Relaxed structures from a DFT study of B substituting for Si at the (211) twin boundary in C11b WSi2

They can include metastable forms and reference structures, such as a clean host or a free molecule. Learned potentials proposed many of the starting structures, and made any amorphous part.

A slab (BSi107W54), relaxed in r2SCAN with the first 27 atoms held:
162
Lattice="9.3358 3.9674 0 -2.8725 7.9348 0 0 0 38.05" pbc="T T F"
Si 0.029 4.459 16.328
Si 7.211 4.459 16.328
Si 2.183 8.426 16.328
W 5.057 3.091 16.752
W 0.03 7.058 16.752
W 7.212 7.058 16.752
Si 2.868 1.698 17.099
Si 5.023 5.665 17.099
Si 7.177 9.633 17.099
W 0.805 2.892 18.322
Si 3.208 4.113 18.301
Si 0.98 5.388 18.327
Si 8.161 5.387 18.327
W 2.959 6.859 18.322
Si -1.819 8.081 18.301
Si 5.363 8.081 18.301
Si 3.134 9.355 18.327
W 5.113 10.826 18.322
Si 2.838 1.694 19.545
Si 4.993 5.662 19.545
Si 7.147 9.629 19.545
W 5.024 3.082 19.888
W -0.003 7.05 19.888
W 7.179 7.05 19.888
Si 0.002 4.45 20.311
Si 7.183 4.449 20.311
Si 2.156 8.417 20.311
Si 1.235 6.333 6.495
Si 8.416 6.333 6.495
Si 3.389 10.3 6.495
W -0.725 4.82 7.058
W 6.456 4.82 7.058
W 1.429 8.787 7.058
Si 4.273 3.495 7.414
Si -0.754 7.462 7.414
Si 6.428 7.462 7.414
Si 2.178 2.006 7.846
Si 4.332 5.973 7.846
Si 6.486 9.94 7.846
W 0.004 0.66 8.361
W 2.158 4.628 8.361
W 4.312 8.595 8.361
Si 0.028 3.203 8.73
Si 7.209 3.203 8.73
Si 2.182 7.17 8.73
Si 0.004 5.776 9.274
Si 7.186 5.776 9.274
Si 2.159 9.743 9.274
W 5.041 4.365 9.784
W 0.014 8.332 9.784
W 7.195 8.332 9.784
Si 2.884 2.96 10.198
Si -2.143 6.928 10.198
Si 5.038 6.928 10.198
Si 0.731 1.537 10.645
Si 2.885 5.505 10.645
Si 5.04 9.472 10.645
W 0.737 4.107 11.155
W 7.918 4.107 11.155
W 2.891 8.074 11.155
Si 5.768 2.704 11.622
Si 0.741 6.672 11.622
Si 7.923 6.672 11.622
Si -1.421 5.253 12.09
Si 5.761 5.253 12.09
Si 0.734 9.221 12.09
W 3.608 3.849 12.567
W -1.419 7.816 12.567
W 5.763 7.816 12.567
Si 1.462 2.45 13.047
Si 3.616 6.418 13.047
Si 5.771 10.385 13.047
Si 1.448 4.995 13.471
Si 8.629 4.995 13.471
Si 3.602 8.963 13.471
W -0.699 3.582 13.981
W 6.483 3.582 13.981
W 1.456 7.549 13.981
Si 4.332 2.186 14.458
Si -0.695 6.153 14.458
Si 6.487 6.153 14.458
Si 4.301 4.723 14.889
Si -0.726 8.69 14.889
Si 6.455 8.69 14.889
W 2.158 3.326 15.372
W 4.312 7.293 15.372
W 6.467 11.26 15.372
Si 0.05 1.916 15.87
Si 2.204 5.884 15.87
Si 4.358 9.851 15.87
Si 0.022 1.91 20.769
Si 2.178 5.877 20.768
Si 4.332 9.845 20.769
W 2.13 3.317 21.282
W 4.284 7.285 21.282
W 6.438 11.252 21.282
Si 4.271 4.713 21.749
Si -0.757 8.68 21.749
Si 6.425 8.681 21.751
Si 4.303 2.177 22.183
Si -0.725 6.144 22.183
Si 6.456 6.145 22.184
W -0.733 3.573 22.66
W 6.448 3.573 22.659
W 1.422 7.54 22.658
Si 1.415 4.99 23.164
Si 8.596 4.99 23.167
Si 3.57 8.957 23.166
Si 1.431 2.446 23.587
Si 3.586 6.413 23.588
Si 5.74 10.381 23.59
W 3.582 3.844 24.087
W -1.446 7.811 24.09
W 5.735 7.811 24.091
Si -1.453 5.24 24.562
Si 5.731 5.241 24.56
Si 0.704 9.207 24.556
Si 5.733 2.702 25.026
Si 0.704 6.665 25.02
Si 7.884 6.67 25.029
W 0.701 4.101 25.479
W 7.882 4.103 25.482
W 2.854 8.068 25.481
Si 0.703 1.539 25.957
Si 2.858 5.506 25.962
Si 5.011 9.474 25.965
Si 2.867 2.96 26.42
Si -2.167 6.923 26.429
Si 5.016 6.923 26.433
W 5.014 4.357 26.905
W -0.007 8.329 26.901
W 7.166 8.327 26.908
Si -0.02 5.755 27.406
Si 7.159 5.756 27.414
Si 2.136 9.723 27.407
Si -0.032 3.221 27.86
Si 7.159 3.214 27.864
Si 2.127 7.185 27.851
W -0.016 0.656 28.271
W 2.124 4.62 28.262
W 4.287 8.586 28.272
Si 2.104 2.072 28.712
Si 4.266 6.03 28.785
Si 6.43 9.996 28.787
Si 4.37 3.456 29.308
Si -0.726 7.411 29.299
Si 6.452 7.417 29.338
W -0.747 4.887 29.697
W 6.439 4.881 29.705
W 1.389 8.867 29.71
Si -0.709 2.258 30.216
Si 1.43 6.25 30.203
Si 3.587 10.193 30.229
Si 8.559 3.756 30.648
Si 1.349 3.795 30.71
Si 3.51 7.712 30.652
B 3.103 2.613 30.788
W 3.534 5.059 30.945
W 1.448 1.113 30.955
W 5.705 9.041 31.004
Si -1.664 6.594 31.559
Si 5.474 6.568 31.579

A slab (BSi107W54), relaxed in r2SCAN with the first 27 atoms held:
162
Lattice="9.3358 3.9674 0 -2.8725 7.9348 0 0 0 38.05" pbc="T T F"
Si 0.029 4.459 16.328
Si 7.211 4.459 16.328
Si 2.183 8.426 16.328
W 5.057 3.091 16.752
W 0.03 7.058 16.752
W 7.212 7.058 16.752
Si 2.868 1.698 17.099
Si 5.023 5.665 17.099
Si 7.177 9.633 17.099
W 0.805 2.892 18.322
Si 3.208 4.113 18.301
Si 0.98 5.388 18.327
Si 8.161 5.387 18.327
W 2.959 6.859 18.322
Si -1.819 8.081 18.301
Si 5.363 8.081 18.301
Si 3.134 9.355 18.327
W 5.113 10.826 18.322
Si 2.838 1.694 19.545
Si 4.993 5.662 19.545
Si 7.147 9.629 19.545
W 5.024 3.082 19.888
W -0.003 7.05 19.888
W 7.179 7.05 19.888
Si 0.002 4.45 20.311
Si 7.183 4.449 20.311
Si 2.156 8.417 20.311
Si 8.422 6.336 6.522
Si 3.365 10.306 6.503
Si 1.003 6.442 6.59
W -0.757 4.813 7.067
W 6.456 4.821 7.064
W 1.409 8.791 7.1
Si 4.254 3.499 7.417
Si 6.404 7.47 7.41
B -0.572 7.593 7.654
Si 2.157 1.939 7.821
Si 4.325 5.971 7.843
Si 6.506 9.965 7.86
W 0.046 0.627 8.344
W 2.138 4.633 8.366
W 4.299 8.6 8.368
Si 0.032 3.196 8.73
Si 7.218 3.2 8.725
Si 2.204 7.162 8.739
Si -0.015 5.82 9.235
Si 7.204 5.771 9.267
Si 2.156 9.749 9.296
W 5.041 4.366 9.786
W 0.012 8.33 9.786
W 7.201 8.331 9.782
Si 2.874 2.963 10.181
Si -2.144 6.924 10.204
Si 5.041 6.928 10.193
Si 0.734 1.535 10.645
Si 2.881 5.503 10.644
Si 5.039 9.473 10.648
W 0.733 4.107 11.149
W 7.921 4.108 11.155
W 2.893 8.075 11.162
Si 5.769 2.706 11.624
Si 0.74 6.671 11.615
Si 7.923 6.671 11.622
Si -1.418 5.254 12.086
Si 5.761 5.254 12.089
Si 0.737 9.223 12.097
W 3.607 3.851 12.565
W -1.418 7.818 12.568
W 5.766 7.816 12.566
Si 1.461 2.454 13.042
Si 3.617 6.418 13.048
Si 5.773 10.385 13.048
Si 1.447 4.996 13.469
Si 8.63 4.996 13.472
Si 3.603 8.964 13.473
W -0.698 3.582 13.98
W 6.483 3.583 13.982
W 1.456 7.549 13.982
Si 4.333 2.187 14.459
Si -0.694 6.153 14.457
Si 6.487 6.154 14.458
Si 4.301 4.723 14.887
Si -0.726 8.691 14.888
Si 6.456 8.69 14.888
W 2.158 3.326 15.371
W 4.313 7.293 15.372
W 6.467 11.261 15.372
Si 0.05 1.917 15.87
Si 2.204 5.884 15.87
Si 4.359 9.851 15.871
Si 0.023 1.909 20.77
Si 2.177 5.877 20.77
Si 4.332 9.844 20.77
W 2.13 3.317 21.281
W 4.284 7.284 21.281
W 6.438 11.251 21.281
Si 4.271 4.712 21.75
Si -0.756 8.68 21.75
Si 6.425 8.68 21.75
Si 4.302 2.175 22.184
Si -0.725 6.143 22.184
Si 6.457 6.143 22.184
W -0.732 3.571 22.658
W 6.449 3.571 22.657
W 1.422 7.538 22.658
Si 1.415 4.989 23.167
Si 8.596 4.989 23.167
Si 3.569 8.956 23.167
Si 1.431 2.443 23.589
Si 3.586 6.41 23.589
Si 5.74 10.378 23.589
W 3.58 3.841 24.088
W -1.447 7.808 24.088
W 5.735 7.808 24.088
Si -1.451 5.239 24.561
Si 5.73 5.239 24.561
Si 0.703 9.206 24.561
Si 5.731 2.698 25.028
Si 0.704 6.666 25.028
Si 7.886 6.666 25.028
W 0.701 4.099 25.479
W 7.883 4.099 25.479
W 2.856 8.067 25.479
Si 0.706 1.535 25.962
Si 2.86 5.503 25.962
Si 5.014 9.47 25.962
Si 2.862 2.952 26.434
Si -2.165 6.919 26.434
Si 5.016 6.919 26.434
W 5.015 4.355 26.9
W -0.012 8.322 26.9
W 7.169 8.322 26.9
Si -0.021 5.753 27.409
Si 7.161 5.753 27.409
Si 2.134 9.72 27.409
Si -0.021 3.21 27.858
Si 7.16 3.21 27.858
Si 2.133 7.178 27.858
W -0.02 0.646 28.268
W 2.134 4.614 28.268
W 4.289 8.581 28.268
Si 2.125 2.058 28.782
Si 4.28 6.025 28.782
Si 6.434 9.992 28.782
Si 4.304 3.452 29.321
Si -0.723 7.419 29.321
Si 6.458 7.419 29.321
W -0.747 4.877 29.693
W 6.434 4.877 29.693
W 1.407 8.845 29.693
Si -0.729 2.254 30.209
Si 1.426 6.222 30.209
Si 3.58 10.189 30.209
Si 1.368 3.743 30.64
Si 8.549 3.743 30.64
Si 3.522 7.71 30.64
W 1.395 1.1 30.996
W 3.549 5.068 30.996
W 5.704 9.035 30.996
Si 3.356 2.613 31.559
Si -1.671 6.581 31.559
Si 5.511 6.581 31.559

A slab (BSi107W54), relaxed in r2SCAN with the first 27 atoms held:
162
Lattice="9.3358 3.9674 0 -2.8725 7.9348 0 0 0 38.05" pbc="T T F"
Si 0.029 4.459 16.328
Si 7.211 4.459 16.328
Si 2.183 8.426 16.328
W 5.057 3.091 16.752
W 0.03 7.058 16.752
W 7.212 7.058 16.752
Si 2.868 1.698 17.099
Si 5.023 5.665 17.099
Si 7.177 9.633 17.099
W 0.805 2.892 18.322
Si 3.208 4.113 18.301
Si 0.98 5.388 18.327
Si 8.161 5.387 18.327
W 2.959 6.859 18.322
Si -1.819 8.081 18.301
Si 5.363 8.081 18.301
Si 3.134 9.355 18.327
W 5.113 10.826 18.322
Si 2.838 1.694 19.545
Si 4.993 5.662 19.545
Si 7.147 9.629 19.545
W 5.024 3.082 19.888
W -0.003 7.05 19.888
W 7.179 7.05 19.888
Si 0.002 4.45 20.311
Si 7.183 4.449 20.311
Si 2.156 8.417 20.311
Si 1.235 6.332 6.495
Si 8.417 6.332 6.495
Si 3.39 10.3 6.495
W -0.725 4.819 7.058
W 6.456 4.819 7.058
W 1.429 8.787 7.058
Si 4.274 3.494 7.413
Si -0.753 7.462 7.413
Si 6.428 7.462 7.413
Si 2.178 2.005 7.846
Si 4.332 5.973 7.846
Si 6.487 9.94 7.846
W 0.004 0.66 8.361
W 2.158 4.627 8.361
W 4.313 8.595 8.361
Si 0.028 3.203 8.73
Si 7.209 3.203 8.73
Si 2.182 7.17 8.73
Si 0.005 5.776 9.274
Si 7.186 5.776 9.274
Si 2.159 9.743 9.274
W 5.041 4.364 9.784
W 0.014 8.332 9.784
W 7.196 8.332 9.784
Si 2.884 2.96 10.198
Si -2.143 6.928 10.198
Si 5.039 6.928 10.198
Si 0.731 1.537 10.645
Si 2.886 5.504 10.645
Si 5.04 9.472 10.645
W 0.737 4.107 11.155
W 7.919 4.106 11.155
W 2.892 8.074 11.155
Si 5.769 2.704 11.622
Si 0.742 6.672 11.622
Si 7.923 6.672 11.622
Si -1.421 5.253 12.09
Si 5.761 5.253 12.09
Si 0.734 9.22 12.09
W 3.608 3.849 12.567
W -1.418 7.816 12.567
W 5.763 7.816 12.567
Si 1.462 2.45 13.047
Si 3.616 6.418 13.047
Si 5.771 10.385 13.047
Si 1.448 4.995 13.471
Si 8.629 4.995 13.471
Si 3.602 8.962 13.471
W -0.699 3.582 13.981
W 6.483 3.582 13.981
W 1.456 7.549 13.981
Si 4.333 2.186 14.458
Si -0.694 6.153 14.457
Si 6.487 6.153 14.457
Si 4.301 4.723 14.889
Si -0.726 8.69 14.889
Si 6.455 8.69 14.889
W 2.158 3.326 15.371
W 4.313 7.293 15.372
W 6.467 11.26 15.371
Si 0.05 1.916 15.871
Si 2.204 5.884 15.871
Si 4.358 9.851 15.871
Si 0.024 1.91 20.77
Si 2.178 5.877 20.771
Si 4.332 9.844 20.77
W 2.13 3.317 21.279
W 4.285 7.284 21.279
W 6.439 11.252 21.279
Si 6.426 8.68 21.75
Si 4.27 4.711 21.755
Si -0.755 8.681 21.751
Si 4.302 2.176 22.186
Si -0.723 6.143 22.184
Si 6.457 6.143 22.184
W -0.731 3.572 22.656
W 6.451 3.572 22.657
W 1.422 7.54 22.657
Si 1.417 4.99 23.169
Si 8.598 4.99 23.166
Si 3.569 8.957 23.168
Si 1.435 2.444 23.591
Si 3.586 6.41 23.587
Si 5.741 10.378 23.587
W 3.579 3.84 24.09
W -1.446 7.808 24.086
W 5.736 7.809 24.085
Si -1.449 5.238 24.557
Si 5.73 5.24 24.559
Si 0.7 9.213 24.568
Si 5.726 2.699 25.028
Si 0.703 6.671 25.032
Si 7.889 6.666 25.03
W 0.701 4.098 25.476
W 7.885 4.099 25.478
W 2.854 8.068 25.476
Si 0.71 1.537 25.956
Si 2.862 5.498 25.952
Si 5.018 9.47 25.959
Si -2.164 6.918 26.426
Si 5.015 6.92 26.429
Si 2.838 2.932 26.508
W 5.016 4.358 26.891
W -0.022 8.337 26.911
W 7.175 8.32 26.896
Si -0.02 5.746 27.394
Si 7.171 5.755 27.407
Si 2.123 9.726 27.401
Si 0.054 3.182 27.872
Si 7.157 3.214 27.854
Si 2.124 7.177 27.855
W 2.138 4.63 28.247
W 0.008 0.658 28.26
W 4.284 8.587 28.261
B 2.067 1.929 28.777
Si 4.276 6.03 28.766
Si 6.439 9.995 28.767
Si 4.246 3.435 29.278
Si -0.712 7.423 29.258
Si 6.458 7.42 29.311
W -0.746 4.863 29.682
W 6.42 4.873 29.686
W 1.365 8.859 29.671
Si -0.736 2.254 30.185
Si 1.409 6.2 30.214
Si 3.56 10.194 30.195
Si 1.425 3.655 30.479
Si 8.565 3.757 30.619
Si 3.496 7.719 30.623
W 1.442 1.114 30.896
W 3.55 5.064 30.973
W 5.701 9.048 30.977
Si 3.381 2.621 31.527
Si -1.64 6.594 31.5
Si 5.49 6.598 31.537

A slab (BSi107W54), relaxed in r2SCAN with the first 27 atoms held:
162
Lattice="9.3358 3.9674 0 -2.8725 7.9348 0 0 0 38.05" pbc="T T F"
Si 0.029 4.459 16.328
Si 7.211 4.459 16.328
Si 2.183 8.426 16.328
W 5.057 3.091 16.752
W 0.03 7.058 16.752
W 7.212 7.058 16.752
Si 2.868 1.698 17.099
Si 5.023 5.665 17.099
Si 7.177 9.633 17.099
W 0.805 2.892 18.322
Si 3.208 4.113 18.301
Si 0.98 5.388 18.327
Si 8.161 5.387 18.327
W 2.959 6.859 18.322
Si -1.819 8.081 18.301
Si 5.363 8.081 18.301
Si 3.134 9.355 18.327
W 5.113 10.826 18.322
Si 2.838 1.694 19.545
Si 4.993 5.662 19.545
Si 7.147 9.629 19.545
W 5.024 3.082 19.888
W -0.003 7.05 19.888
W 7.179 7.05 19.888
Si 0.002 4.45 20.311
Si 7.183 4.449 20.311
Si 2.156 8.417 20.311
Si 1.235 6.332 6.495
Si 8.416 6.332 6.495
Si 3.39 10.3 6.495
W -0.725 4.819 7.057
W 6.456 4.819 7.057
W 1.429 8.787 7.057
Si 4.274 3.494 7.413
Si -0.753 7.462 7.413
Si 6.428 7.462 7.413
Si 2.178 2.005 7.846
Si 4.332 5.972 7.846
Si 6.487 9.94 7.846
W 0.004 0.66 8.361
W 2.158 4.627 8.361
W 4.313 8.595 8.361
Si 0.028 3.202 8.73
Si 7.209 3.202 8.73
Si 2.182 7.17 8.73
Si 0.004 5.776 9.274
Si 7.186 5.776 9.274
Si 2.159 9.743 9.274
W 5.041 4.364 9.784
W 0.014 8.332 9.784
W 7.196 8.332 9.784
Si 2.884 2.96 10.198
Si -2.143 6.927 10.198
Si 5.039 6.927 10.198
Si 0.731 1.537 10.645
Si 2.886 5.504 10.645
Si 5.04 9.472 10.645
W 0.737 4.106 11.154
W 7.919 4.106 11.154
W 2.892 8.074 11.155
Si 5.769 2.704 11.622
Si 0.742 6.672 11.622
Si 7.923 6.672 11.622
Si -1.421 5.253 12.089
Si 5.761 5.253 12.089
Si 0.734 9.22 12.089
W 3.608 3.849 12.567
W -1.418 7.816 12.567
W 5.763 7.816 12.567
Si 1.462 2.45 13.047
Si 3.616 6.418 13.047
Si 5.771 10.385 13.047
Si 1.448 4.995 13.471
Si 8.629 4.995 13.471
Si 3.602 8.962 13.471
W -0.699 3.582 13.981
W 6.483 3.582 13.981
W 1.456 7.549 13.981
Si 4.332 2.186 14.457
Si -0.694 6.153 14.457
Si 6.487 6.153 14.457
Si 4.301 4.723 14.889
Si -0.726 8.69 14.888
Si 6.455 8.69 14.889
W 2.158 3.325 15.371
W 4.313 7.293 15.372
W 6.467 11.26 15.371
Si 0.05 1.916 15.87
Si 2.204 5.884 15.87
Si 4.358 9.851 15.871
Si 0.023 1.909 20.769
Si 2.178 5.877 20.77
Si 4.331 9.844 20.772
W 2.13 3.316 21.28
W 4.284 7.284 21.281
W 6.439 11.251 21.281
Si 4.271 4.713 21.751
Si -0.755 8.679 21.75
Si 6.425 8.679 21.751
Si 4.303 2.176 22.185
Si -0.724 6.143 22.184
Si 6.457 6.142 22.184
W -0.732 3.571 22.656
W 6.45 3.571 22.659
W 1.422 7.538 22.657
Si 1.417 4.989 23.166
Si 8.597 4.988 23.167
Si 3.568 8.955 23.174
Si 1.432 2.442 23.587
Si 3.585 6.411 23.591
Si 5.741 10.377 23.59
W 3.581 3.842 24.087
W -1.446 7.807 24.086
W 5.735 7.808 24.088
Si -1.451 5.239 24.559
Si 5.729 5.24 24.563
Si 0.706 9.206 24.561
Si 5.731 2.699 25.032
Si 0.709 6.665 25.026
Si 7.885 6.664 25.026
W 0.7 4.097 25.474
W 7.886 4.098 25.479
W 2.854 8.067 25.486
Si 0.709 1.532 25.958
Si 2.857 5.51 25.969
Si 5.015 9.47 25.963
Si 2.867 2.949 26.43
Si -2.159 6.918 26.437
Si 5.012 6.92 26.436
W 5.015 4.358 26.897
W -0.008 8.323 26.892
W 7.171 8.319 26.898
Si 7.162 5.749 27.41
Si -0.019 5.756 27.395
Si 2.133 9.723 27.417
Si -0.023 3.202 27.846
Si 7.161 3.209 27.859
Si 2.103 7.175 27.935
W -0.01 0.641 28.27
W 2.127 4.605 28.256
W 4.292 8.587 28.268
Si 2.119 2.053 28.754
Si 4.275 6.031 28.774
Si 6.453 9.992 28.784
Si 4.297 3.464 29.333
Si -0.633 7.389 29.35
Si 6.465 7.417 29.313
W -0.705 4.886 29.676
W 6.435 4.878 29.694
W 1.398 8.904 29.72
B 1.406 5.723 30.145
Si -0.728 2.245 30.206
Si 3.599 10.196 30.228
Si 1.338 3.7 30.635
Si 8.567 3.738 30.634
Si 3.498 7.723 30.61
W 1.422 1.096 30.985
W 3.43 5.119 30.953
W 5.722 9.026 30.99
Si 5.487 6.572 31.526
Si 3.364 2.657 31.575
Si -1.665 6.59 31.566
